Relaxed structures: amorphous SiO2/HfO2 with an oxide layer of 50% Ho and 50% Tc

Each slab has the added oxide between SiO2 below and HfO2 above. Learned potentials melted, quenched and relaxed it. DFT then relaxed only its middle, for up to 12 steps.

A slab (Hf24Ho4O116Si24Tc4), relaxed in r2SCAN:
172
Lattice="10.5 0 0 0 10.5 0 0 0 31" pbc="T T F"
O 4.05 3.231 5.35
O 6.595 4.036 5.423
O 1.349 4.02 5.603
O 7.47 6.649 5.613
O 6.12 1.372 5.76
O 3.249 5.728 5.833
O 5.039 7.69 5.768
Si 5.555 2.891 5.935
O 9.084 4.483 6.021
O 6.96 9.418 5.97
Si 2.902 4.169 6.083
Si 7.578 5.099 6.187
Si 6.583 7.89 6.249
O 8.576 0.774 6.441
Si 0.034 3.964 6.587
Si 3.808 7.034 6.597
Si 7.029 0.372 6.696
O 2.605 8.134 6.707
O 0.534 10.145 6.939
O 0.008 2.388 6.975
Si 9.966 0.881 7.252
O 5.448 2.96 7.541
Si 1.488 8.949 7.593
O 2.979 3.756 7.674
O 6.995 5.216 7.722
O 0.316 5.029 7.779
O 6.71 7.757 7.874
O 4.504 6.445 7.971
O 0.514 7.755 8.149
O 6.599 0.377 8.32
Si 6.077 6.374 8.441
Si 4.164 3.02 8.498
O 2.411 9.719 8.678
O 9.461 0.794 8.781
Si 0.559 6.25 8.79
O 3.743 1.508 8.907
O 2.038 6.203 9.52
Si 2.697 0.502 9.612
Si 6.537 0.077 9.893
O 1.271 1.171 9.923
O 4.773 3.636 9.852
O 6.067 6.115 10.006
O 9.969 6.156 9.964
O 7.973 9.864 10.109
Si 10.197 1.221 10.185
O 7.572 3.567 10.222
O 5.633 9.343 10.517
O 9.986 2.779 10.551
O 6.172 1.498 10.713
Si 6.078 3.163 10.701
O 3.34 0.175 11.04
Si 2.408 6.611 11.054
Si 8.792 3.556 11.293
O 2.774 8.175 11.257
Si 5.372 5.82 11.44
O 9.527 8.101 11.377
O 9.71 0.318 11.536
O 3.756 5.813 11.492
Si 8.718 9.464 11.469
Si 9.98 6.5 11.632
O 5.857 4.302 11.928
O 9.146 5.02 11.904
O 1.097 6.307 11.961
Si 5.922 8.754 12.036
Si 3.197 9.483 12.109
O 5.966 7.126 12.251
O 7.387 9.402 12.51
O 8.454 2.831 12.702
O 4.635 9.277 12.87
O 2.088 9.897 13.18
O 9.498 6.702 13.38
O 9.532 9.435 13.986
Ho 8.619 1.098 14.051
O 6.255 1.769 14.125
Ho 8.661 4.676 14.22
Si 9.646 7.854 14.523
O 6.497 4.634 14.61
O 4.103 3.306 14.826
Hf 1 9.894 14.76
O 0.171 1.23 15.047
Tc 5.747 3.122 15.053
O 0.673 7.934 15.067
O 8.566 2.79 15.33
O 8.577 7.417 15.663
O 7.822 10.39 16.003
O 2.504 9.881 16.112
O 9.654 4.918 16.276
Ho 10.251 2.782 16.639
O 6.027 2.862 16.748
O 3.21 6.414 16.686
O 4.31 0.897 16.96
O 10.193 9.685 16.987
Hf 8.88 6.375 17.403
O 1.576 4.356 17.539
O 0.641 6.942 17.543
Tc 8.621 10.109 17.488
Tc 2.868 0.085 17.694
Tc 2.031 5.986 17.787
O 1.618 1.233 17.905
O 9.061 1.409 17.866
O 7.289 5.442 17.994
O 8.036 8.554 18.199
Hf 5.418 1.827 18.475
O 2.608 9.174 18.624
O 6.99 0.28 18.673
O 4.171 3.139 19.171
O 4.093 0.492 19.309
O 9.372 6.204 19.394
O 6.854 2.874 19.476
O 2.633 6.297 19.451
O 9.34 10.187 19.69
O 9.308 3.513 19.771
Hf 8.388 1.616 19.903
Hf 7.472 4.83 19.869
Hf 7.268 9.299 20.28
O 7.276 7.057 20.606
O 5.632 4.857 20.74
O 5.373 8.988 20.692
O 1.819 3.342 20.815
O 1.768 0.003 20.968
Hf 3.808 3.515 21.036
O 0.49 8.12 21.095
O 7.242 0.571 21.168
Hf 3.734 10.296 21.158
Hf 1.98 6.829 21.348
Hf 9.316 6.846 21.272
Hf 10.493 3.588 21.396
Ho 5.259 6.859 21.428
Hf 10.431 10.128 21.39
O 9.71 1.623 21.573
O 0.523 5.553 21.607
O 8.549 5 21.844
O 3.792 1.666 21.883
O 3.372 5.386 21.91
O 3.26 8.346 21.9
O 8.653 8.764 21.878
O 4.704 3.368 23.543
O 9.953 3.369 23.537
O 4.702 6.866 23.536
O 9.951 6.867 23.531
O 4.707 10.371 23.542
O 9.955 10.372 23.535
O 2.174 3.369 23.736
O 7.423 3.366 23.735
O 2.17 6.869 23.725
O 7.421 6.867 23.725
O 2.177 10.371 23.736
O 7.424 10.367 23.732
Hf 3.29 1.62 24.026
Hf 8.539 1.617 24.02
Hf 3.288 5.12 24.02
Hf 8.537 5.118 24.014
Hf 3.288 8.617 24.018
Hf 8.537 8.617 24.012
Hf 0.699 3.368 25.125
Hf 5.951 3.366 25.128
Hf 0.699 6.868 25.117
Hf 5.951 6.865 25.12
Hf 0.701 10.367 25.123
Hf 5.952 10.365 25.127
O 1.844 1.619 25.55
O 4.653 1.621 25.506
O 7.096 1.615 25.546
O 9.902 1.62 25.497
O 1.843 5.121 25.544
O 4.652 5.121 25.497
O 7.096 5.119 25.542
O 9.9 5.123 25.493
O 1.845 8.615 25.542
O 4.654 8.616 25.492
O 7.097 8.613 25.542
O 9.903 8.619 25.488

A slab (Hf24Ho4O116Si24Tc4), relaxed in r2SCAN:
172
Lattice="10.5 0 0 0 10.5 0 0 0 31" pbc="T T F"
O 5.556 5.339 5.375
O 2.915 6.08 5.402
O 3.831 10.454 5.414
O 4.749 7.971 5.495
O 6.627 9.704 5.518
O 1.243 9.675 5.649
O 7.293 3.114 5.927
Si 4.431 6.442 5.88
O 9.223 9.119 5.917
O 1.045 4.351 6.035
O 0.517 7.113 6.034
Si 5.069 9.499 5.954
Si 2.395 0.167 6.212
O 1.891 1.73 6.267
O 9.864 2.401 6.338
Si 1.555 5.878 6.291
Si 6.113 4.17 6.373
Si 0.204 8.68 6.425
Si 7.862 9.688 6.595
Si 0.844 2.901 6.772
O 4.822 3.277 6.845
Si 8.362 2.306 6.904
O 8.015 0.734 7.083
O 4.457 6.346 7.494
O 5.171 9.845 7.553
O 6.718 4.893 7.712
O 2.683 10.059 7.699
O 7.599 8.615 7.81
O 1.917 5.953 7.872
O 0.293 8.938 8.032
Si 4.509 2.993 8.425
O 8.348 3.036 8.375
O 0.941 3.118 8.385
Si 4.021 10.445 8.534
O 3.85 1.557 8.624
Si 3.371 5.82 8.557
Si 7.117 3.914 8.956
O 3.652 4.265 8.974
O 5.885 2.93 9.274
Si 7.59 8.4 9.391
Si 0.038 8.855 9.609
O 9.111 8.195 9.809
O 3.219 6.58 9.946
Si 0.867 3.435 9.989
O 6.848 7.084 9.997
O 4.142 9.943 10.044
O 7.054 9.734 10.111
O 10.463 10.396 10.14
O 0.983 5.04 10.348
O 7.499 4.632 10.355
O 1.042 7.854 10.367
O 10.053 2.58 10.523
Si 1.785 6.456 10.743
O 2.064 2.712 10.854
Si 7.497 6.056 11.1
Si 9.942 1.065 11.152
O 8.445 0.752 11.716
O 8.958 6.542 11.676
Si 4.245 10.12 11.665
Si 7.27 10.1 11.68
O 5.765 0.02 12.137
O 3.303 0.849 12.187
Si 2.01 1.777 12.171
O 3.701 8.751 12.247
O 0.583 1.035 12.331
O 2.214 6.484 12.282
O 7.793 8.836 12.55
O 6.85 6.295 12.645
Si 8.218 7.304 12.959
Si 3.042 7.6 13.207
O 2.028 2.764 13.52
O 4.256 6.865 13.926
O 1.923 8.239 14.151
O 8.954 7.235 14.334
O 9.444 3.412 14.359
O 1.033 5.345 14.545
Tc 1.917 3.95 14.867
O 7.427 1.721 15.083
O 3.529 4.403 15.124
Ho 5.485 5.77 15.192
Ho 0.334 7.645 15.314
Tc 8.833 2.466 15.625
O 3.647 9.698 15.608
O 10.098 1.318 16.008
O 1.361 3.291 16.326
O 3.887 7.018 16.523
O 6.656 6.506 16.663
O 5.566 4.057 16.809
Tc 4.074 8.716 16.887
O 10.471 9.121 16.878
O 4.704 1.546 17.033
O 8.471 3.522 16.956
O 0.918 6.676 17.175
O 5.724 9.079 17.269
Hf 10.297 0.31 17.929
O 3.318 4.053 17.91
O 8.332 0.709 18.014
Tc 4.903 2.933 17.952
O 8.192 8.406 18.117
O 1.814 0.896 18.245
O 3.015 8.967 18.228
Hf 10.127 7.627 18.413
Ho 2.661 6.189 18.611
Hf 6.942 6.761 18.592
O 8.923 6.015 18.737
Hf 7.078 9.951 18.839
Hf 1.793 2.906 18.923
O 6.275 2.647 19.073
O 4.811 6.447 19.095
O 10.227 2.314 19.165
Ho 8.453 3.905 19.216
O 3.815 2.35 19.441
O 1.042 4.674 19.434
O 10.276 9.522 19.492
O 4.993 10.159 19.476
Hf 3.158 0.359 19.796
O 1.093 7.294 19.847
O 6.805 5.18 19.957
O 6.718 8.237 20.049
O 1.765 1.911 20.69
O 7.135 0.193 20.774
O 2.975 5.594 20.88
O 8.194 2.647 21.012
Hf 5.039 5.667 20.98
O 2.479 9.518 21.004
Hf 10.305 2.128 21.247
Hf 1.009 5.679 21.284
Hf 0.616 9.046 21.299
Hf 6.304 2.103 21.369
Hf 5.667 9.28 21.368
O 5.138 3.757 21.745
O 4.799 0.605 21.836
O 10.332 4.068 21.792
O 10.126 0.258 21.869
O 10.302 7.3 21.896
O 4.897 7.465 21.872
O 0.926 2.15 23.486
O 6.176 2.15 23.484
O 0.927 5.65 23.488
O 6.177 5.652 23.486
O 0.93 9.145 23.491
O 6.178 9.148 23.486
O 8.899 2.149 23.678
O 3.65 2.158 23.68
O 3.648 5.661 23.682
O 8.9 5.653 23.682
O 8.901 9.149 23.681
O 3.65 9.155 23.681
Hf 4.765 0.406 23.967
Hf 10.015 0.401 23.968
Hf 4.764 3.909 23.968
Hf 10.015 3.901 23.968
Hf 4.767 7.407 23.97
Hf 10.019 7.402 23.973
Hf 7.427 2.149 25.068
Hf 2.179 2.156 25.07
Hf 2.179 5.657 25.074
Hf 7.43 5.651 25.071
Hf 7.431 9.149 25.071
Hf 2.182 9.154 25.075
O 0.884 0.406 25.443
O 6.132 0.404 25.442
O 0.883 3.906 25.444
O 6.133 3.905 25.442
O 0.888 7.401 25.449
O 6.138 7.402 25.444
O 3.325 0.408 25.492
O 8.575 0.4 25.493
O 3.326 3.908 25.494
O 8.575 3.898 25.491
O 3.331 7.408 25.501
O 8.579 7.402 25.499

A slab (Hf24Ho4O116Si24Tc4), relaxed in r2SCAN:
172
Lattice="10.5 0 0 0 10.5 0 0 0 31" pbc="T T F"
O 7.792 6.409 5.393
O 9.318 0.576 5.507
O 6.5 4.325 5.546
O 5.131 6.697 5.501
O 0.735 9.336 5.531
O 4.4 3.028 5.583
O 9.634 3.344 5.677
O 7.236 1.981 5.832
O 1.735 3.892 5.768
O 2.828 7.731 5.79
O 10.344 5.91 5.884
Si 6.416 5.857 5.968
Si 5.953 2.95 6.148
O 9.013 8.357 6.147
Si 8.843 1.992 6.167
Si 9.833 9.723 6.243
Si 0.259 4.372 6.287
Si 9.035 6.769 6.349
Si 2.049 9.017 6.388
Si 3.193 3.701 6.496
O 2.794 10.474 6.496
Si 3.943 6.858 6.604
O 3.531 5.275 6.977
O 3.059 2.506 7.619
O 6.294 5.914 7.597
O 9.304 1.963 7.736
O 5.747 2.725 7.737
Si 2.815 0.906 7.848
O 4.352 7.884 7.84
O 9.842 10.011 7.843
O 0.318 4.396 7.915
O 8.743 6.346 7.921
O 1.593 8.544 7.871
O 1.346 0.961 8.539
Si 10.226 0.905 8.57
O 3.918 0.04 8.733
Si 7.461 5.685 8.699
O 7.516 4.09 9.016
O 1.518 6.368 9.096
Si 4.185 8.966 9.055
Si 6.296 3.019 9.223
Si 0.983 4.883 9.32
Si 1.579 7.932 9.343
O 2.364 4.141 9.781
O 5.006 3.603 9.982
O 6.959 6.456 10.041
O 2.987 8.407 10.002
O 5.516 9.064 9.96
O 9.868 0.8 10.117
O 6.915 1.788 10.083
O 0.375 8.364 10.287
O 10.35 4.829 10.487
Si 3.735 4.355 10.65
O 4.279 5.949 10.699
Si 5.797 6.364 11.162
Si 7.219 1.415 11.649
Si 5.515 9.343 11.563
Si 10.087 0.681 11.728
Si 0.175 8.194 11.902
O 6.651 10.423 11.915
O 3.446 3.8 12.111
Si 10.003 5.227 12.05
O 9.755 6.847 12.138
O 5.719 7.739 12.072
O 8.716 1.407 12.222
O 6.147 5.229 12.228
O 0.853 1.49 12.257
O 10.007 9.631 12.281
O 4.182 9.697 12.355
O 6.566 2.637 12.521
O 8.602 4.466 12.465
O 1.563 7.937 12.659
Si 7.094 4.114 12.858
O 0.641 4.66 13.016
Ho 1.893 3.024 13.222
Ho 3.511 7.952 13.264
O 6.773 4.358 14.477
O 7.682 6.878 14.558
O 1.555 0.234 14.833
O 4.94 6.452 14.935
O 3.242 3.821 15.137
O 3.194 8.739 15.271
O 7.009 1.288 15.403
Tc 6.571 5.95 15.372
O 0.688 8.016 15.568
Tc 1.499 9.486 15.966
O 1.075 4.732 16.361
Tc 2.819 4.459 16.675
O 7.235 5.157 16.82
O 6.338 7.394 16.827
Tc 6.65 0.875 16.979
O 2.772 6.298 17.03
Ho 4.244 7.99 17.037
O 0.146 10.144 16.963
O 5.47 10.135 16.961
O 9.234 7.88 17.403
Ho 0.48 6.563 17.531
O 4.481 4.526 17.581
O 2.441 9.291 17.579
O 8.105 0.323 17.782
O 6.094 2.277 17.821
O 2.379 3.174 17.797
Hf 7.65 6.758 18.218
O 9.247 5.467 18.435
Hf 9.613 9.486 18.627
O 3.84 7.73 19.226
Hf 5.61 3.993 19.312
O 0.525 7.978 19.32
O 7.78 8.485 19.323
O 6.245 5.922 19.535
O 0.72 10.478 19.493
O 4.112 2.56 19.576
O 0.562 2.74 19.633
O 4.103 10.332 19.58
O 7.668 3.329 19.661
O 1.168 5.363 19.73
Hf 2.422 3.731 19.835
Hf 2.451 9.31 19.758
Hf 9.585 4.148 19.901
O 4.003 4.951 20.428
O 8.866 0.232 20.532
Hf 4.383 6.861 20.864
Hf 4.263 1.143 21.017
Hf 0.627 1.275 21.04
O 6.266 0.267 21.084
Hf 7.596 1.833 21.078
Hf 0.406 6.861 21.064
Hf 7.557 9.144 21.127
O 9.557 5.448 21.297
O 2.371 0.158 21.364
O 2.434 7.76 21.4
O 2.292 2.681 21.525
O 5.823 2.789 21.476
O 5.893 8.045 21.544
O 9.436 2.631 21.569
O 9.407 8.214 21.57
O 0.641 1.493 23.196
O 4.138 1.494 23.196
O 7.639 1.495 23.198
O 0.641 6.745 23.188
O 4.141 6.746 23.188
O 7.642 6.745 23.19
O 0.641 4.02 23.386
O 4.138 4.02 23.383
O 7.639 4.021 23.386
O 0.64 9.272 23.386
O 4.146 9.273 23.385
O 7.644 9.274 23.382
Hf 2.389 2.903 23.678
Hf 5.888 2.906 23.675
Hf 9.389 2.905 23.677
Hf 2.393 8.157 23.669
Hf 5.894 8.157 23.669
Hf 9.391 8.156 23.671
Hf 0.641 0.24 24.78
Hf 4.143 0.24 24.779
Hf 7.643 0.241 24.779
Hf 0.642 5.492 24.773
Hf 4.14 5.493 24.771
Hf 7.641 5.493 24.773
O 2.389 6.785 25.141
O 5.891 6.788 25.143
O 9.393 6.786 25.145
O 2.388 1.533 25.154
O 5.886 1.538 25.152
O 9.393 1.536 25.152
O 2.391 4.343 25.203
O 5.888 4.347 25.197
O 9.39 4.345 25.201
O 2.393 9.591 25.199
O 5.896 9.594 25.201
O 9.389 9.592 25.204

A slab (Hf24Ho4O116Si24Tc4), relaxed in r2SCAN:
172
Lattice="10.5 0 0 0 10.5 0 0 0 31" pbc="T T F"
O 3.676 7.601 5.368
O 3.082 10.198 5.502
O 5.307 5.463 5.583
O 2.122 2.226 5.665
O 2.661 4.949 5.659
O 0.123 4.007 5.86
O 5.762 9.239 5.875
Si 3.829 6.07 5.965
Si 4.127 9.036 6.047
O 0.396 0.261 6.093
O 7.866 4.524 6.117
O 7.292 7.121 6.108
Si 1.979 0.696 6.241
O 8.884 2.026 6.218
Si 1.704 3.715 6.221
O 8.358 9.813 6.172
Si 9.169 3.607 6.542
Si 6.698 5.622 6.464
Si 7.172 8.71 6.541
Si 9.377 0.523 6.67
O 3.804 6.419 7.548
O 4.008 9.13 7.664
O 2.336 0.606 7.835
O 1.901 3.538 7.824
O 6.119 5.39 8.016
O 9.402 3.874 8.127
O 7.287 8.563 8.175
O 9.405 0.626 8.297
O 8.967 6.445 8.411
Si 4.685 5.792 8.739
Si 3.455 10.267 8.659
Si 9.754 5.168 9.032
O 0.86 5.498 9.084
Si 8.414 7.812 9.085
O 4.608 0.813 9.182
Si 2.048 4.367 9.212
O 9.745 8.741 9.194
O 3.654 4.643 9.281
Si 9.718 10.294 9.635
O 3.02 9.454 9.986
O 4.946 6.62 10.107
O 0.566 0.287 10.397
O 9.121 4.854 10.481
O 7.726 7.534 10.517
O 1.629 3.613 10.588
Si 4.865 1.367 10.684
O 8.526 10.43 10.735
O 6.343 1.982 10.915
O 3.795 2.47 11.113
O 2.542 6.302 11.393
Si 4.089 6.656 11.499
Si 3.515 9.493 11.535
O 4.636 0.138 11.721
Si 2.448 2.966 11.829
O 9.98 7.514 11.875
Si 0.948 0.324 11.983
Si 8.406 7.497 11.984
Si 8.97 4.754 12.066
O 4.226 8.167 12.072
O 2.137 9.773 12.348
O 1.517 1.774 12.403
Si 6.922 2.245 12.408
O 7.955 3.53 12.429
Si 8.576 10.262 12.354
O 4.699 5.716 12.727
O 7.964 6.019 12.66
O 7.943 8.828 12.812
O 10.122 10.454 12.824
O 10.322 4.738 12.866
Ho 1.026 6.488 12.853
O 7.725 0.973 12.951
O 2.854 3.877 13.109
O 5.845 2.748 13.474
Si 3.633 5.094 13.873
Ho 6.693 4.56 14.232
O 0.958 8.404 14.298
O 2.417 5.933 14.565
O 6.206 0.362 14.902
O 4.713 4.867 15.041
O 9.593 6.515 15.184
O 9.567 1.252 15.299
O 8.595 3.757 15.382
O 3.67 1.536 15.502
O 3.381 8.751 15.574
Tc 1.729 8.921 15.73
Tc 5.404 1.474 15.849
O 1.382 0.094 16.006
O 6.132 3.08 16.081
O 0.56 3.541 16.227
Tc 9.457 2.557 16.316
O 7.125 5.825 16.343
Tc 8.652 6.705 16.583
Ho 1.858 5.484 16.811
O 8.28 8.299 16.81
Hf 2.114 2.03 16.912
O 1.114 7.795 16.941
O 3.128 3.731 17.156
Ho 5.083 4.822 17.306
O 5.507 0.876 17.423
O 8.148 2.149 17.45
O 3.672 6.469 17.375
O 0.183 1.74 17.79
O 9.617 6.133 17.945
O 2.988 1.027 18.28
O 1.741 5.722 19.037
O 5.477 3.346 19.155
O 5.469 5.895 19.176
O 5.004 8.687 19.189
Hf 3.816 7.117 19.275
O 9.34 8.513 19.254
O 8.992 3.503 19.445
O 2.023 8.363 19.41
Hf 7.272 2.231 19.475
Hf 0.338 7.259 19.509
O 1.932 2.95 19.623
Hf 3.948 1.94 19.77
Hf 0.026 2.059 19.788
O 8.665 0.911 20.027
O 5.846 0.935 20.079
O 0.516 0.355 20.68
Hf 1.932 4.576 20.831
Hf 5.386 9.605 20.845
Hf 9.088 9.606 20.835
Hf 5.499 4.765 20.857
O 3.626 5.741 20.901
O 0.049 5.788 20.879
O 3.567 0.417 20.975
Hf 2.069 9.603 20.994
Hf 8.855 4.702 21.067
O 7.247 5.765 21.113
O 7.18 3.186 21.306
O 7.249 8.902 21.328
O 3.809 3.261 21.358
O 0.277 8.382 21.394
O 0.172 3.264 21.454
O 3.747 8.388 21.451
O 1.981 4.391 23.06
O 5.484 4.394 23.062
O 8.973 4.393 23.064
O 1.979 9.64 23.056
O 5.479 9.643 23.05
O 8.97 9.642 23.052
O 1.984 1.863 23.249
O 5.48 1.865 23.254
O 8.979 1.866 23.252
O 1.982 7.112 23.252
O 5.485 7.112 23.255
O 8.981 7.112 23.252
Hf 0.232 2.979 23.541
Hf 3.732 2.979 23.543
Hf 7.23 2.982 23.546
Hf 0.231 8.227 23.537
Hf 3.734 8.226 23.536
Hf 7.232 8.228 23.536
Hf 1.981 0.39 24.639
Hf 5.48 0.388 24.639
Hf 8.978 0.391 24.638
Hf 1.983 5.642 24.644
Hf 5.484 5.641 24.648
Hf 8.981 5.643 24.648
O 0.233 4.345 25.015
O 3.732 4.345 25.018
O 7.229 4.345 25.026
O 0.224 9.595 25.009
O 3.734 9.592 25.009
O 7.227 9.595 25.01
O 0.232 1.535 25.061
O 3.729 1.535 25.068
O 7.23 1.537 25.068
O 0.232 6.788 25.066
O 3.733 6.787 25.066
O 7.234 6.79 25.07

A slab (Hf24Ho4O116Si24Tc4), relaxed in r2SCAN:
172
Lattice="10.5 0 0 0 10.5 0 0 0 31" pbc="T T F"
O 2.317 4.683 5.242
O 4.77 3.497 5.436
O 10.159 4.002 5.404
O 4.715 6.122 5.513
O 7.372 3.883 5.794
Si 3.841 4.795 5.835
O 1.594 2.268 6.016
Si 1.159 3.825 6.031
O 6.919 7.622 6.046
O 6.469 1.469 6.268
Si 6.066 3.047 6.319
O 2.811 0.039 6.388
Si 8.874 3.632 6.356
O 8.157 9.908 6.389
Si 5.41 7.195 6.523
O 8.982 2.022 6.649
O 4.389 8.449 6.591
O 9.612 7.793 6.803
Si 7.846 0.887 6.945
Si 8.081 8.376 6.93
Si 2.26 1.358 7.165
Si 3.17 9.232 7.282
O 3.602 4.779 7.434
O 1.856 8.238 7.448
O 1.033 4.197 7.617
O 8.996 4.578 7.679
O 5.712 3.369 7.891
Si 0.318 7.854 7.924
O 3.384 2.216 7.977
O 5.585 6.609 8.038
O 1.217 0.791 8.267
Si 4.162 3.597 8.376
O 7.768 0.681 8.531
Si 10.361 4.846 8.531
O 7.567 8.204 8.49
O 0.245 6.421 8.697
O 3.718 9.927 8.658
O 10.392 9.069 8.9
Si 6.338 7.399 9.215
Si 0.629 10.413 9.51
O 5.465 0.78 9.779
Si 7.041 0.93 9.924
O 4.341 4.219 9.88
O 5.473 8.521 9.906
Si 4.615 9.899 10.022
O 10.27 4.307 10.06
O 9.886 0.626 10.323
O 6.44 6.131 10.279
O 7.446 2.394 10.489
O 1.672 10.138 10.649
Si 5.336 5.08 10.844
O 7.535 10.312 10.992
Si 9.08 10.292 11.449
O 4.191 9.905 11.544
Si 9.987 4.716 11.594
O 9.505 8.791 11.794
Si 7.354 3.098 11.924
O 6.074 4.087 11.885
O 4.319 5.901 11.894
O 9.892 6.259 11.924
O 8.701 3.95 12.17
O 0.779 4.114 12.502
Si 10.323 7.669 12.644
O 1.377 7.908 12.628
Ho 2.439 9.756 12.589
O 9.189 0.638 12.859
O 7.113 2.06 13.146
O 1.679 1.529 13.487
O 3.25 3.715 13.484
Tc 3.995 5.262 13.587
O 7.109 9.748 13.842
Tc 1.008 3.022 13.934
Tc 7.858 0.669 14.214
O 9.73 7.706 14.181
O 9.905 2.72 14.354
O 2.94 6.282 14.371
O 5.384 5.158 14.519
O 3.001 9.4 14.68
O 9.16 0.286 15.37
O 6.78 1.317 15.487
O 1.547 3.653 15.452
Si 10.158 7.374 15.709
O 10.281 5.763 15.851
Si 2.158 9.337 15.992
O 1.034 8.163 16.124
O 1.429 0.335 16.235
O 9.018 7.873 16.78
Hf 10.114 0.967 17.136
Hf 10.299 4.197 17.055
O 8.861 2.725 17.152
O 3.175 9.266 17.359
O 6.035 8.675 17.528
Ho 6.851 1.698 17.596
O 0.894 2.577 17.809
O 6.036 3.885 17.844
O 8.298 0.161 17.901
Ho 2.617 0.986 18.077
Hf 7.977 8.721 18.185
Si 4.658 9.23 18.185
O 4.848 0.369 18.289
O 0.539 10.486 18.534
O 3.889 2.823 18.75
O 10.296 5.158 18.689
Tc 5.286 3.647 19.387
O 4.333 8.316 19.547
O 6.373 2.285 19.843
O 4.356 5.193 19.766
O 9.31 8.859 19.807
O 7.03 8.044 19.907
Ho 0.626 3.153 20.098
O 1.877 5.001 20.136
O 2.001 1.286 20.152
O 6.724 5.008 20.186
O 1.399 8.316 20.325
O 9.598 1.565 20.427
Hf 5.582 6.779 20.44
Hf 0.422 6.411 20.483
Hf 0.293 10.184 20.52
O 9.859 4.495 21.153
O 4.304 3.179 21.347
O 4.106 10.212 21.542
O 9.297 6.837 21.596
Hf 8.176 8.529 21.592
Hf 2.999 8.571 21.584
Hf 8.077 1.296 21.722
Hf 3.21 1.449 21.745
Hf 3.075 4.891 21.675
Hf 8.094 5.014 21.709
O 4.111 6.801 21.789
O 9.406 10.126 22.021
O 1.803 3.174 22.128
O 6.81 6.767 22.137
O 6.899 10.218 22.051
O 7.334 3.148 22.189
O 1.59 6.507 22.16
O 1.646 10.191 22.156
O 2.863 1.432 23.786
O 8.114 1.425 23.794
O 2.861 4.934 23.79
O 8.112 4.931 23.793
O 2.857 8.441 23.788
O 8.109 8.43 23.792
O 0.337 1.433 23.981
O 5.588 1.432 23.987
O 0.336 4.934 23.982
O 5.588 4.933 23.987
O 0.332 8.435 23.982
O 5.583 8.432 23.984
Hf 1.454 3.183 24.271
Hf 6.703 3.181 24.28
Hf 1.45 6.686 24.273
Hf 6.7 6.684 24.278
Hf 1.452 10.184 24.27
Hf 6.702 10.182 24.277
Hf 4.116 1.431 25.372
Hf 9.371 1.429 25.373
Hf 4.116 4.931 25.374
Hf 9.368 4.931 25.375
Hf 4.113 8.434 25.372
Hf 9.366 8.432 25.374
O 2.825 3.185 25.743
O 8.077 3.184 25.749
O 2.821 6.688 25.743
O 8.075 6.684 25.748
O 2.824 10.188 25.744
O 0.017 3.181 25.795
O 5.265 3.181 25.8
O 0.015 6.683 25.797
O 5.262 6.683 25.8
O 0.017 10.183 25.797
O 5.264 10.18 25.8
O 8.075 10.181 25.75
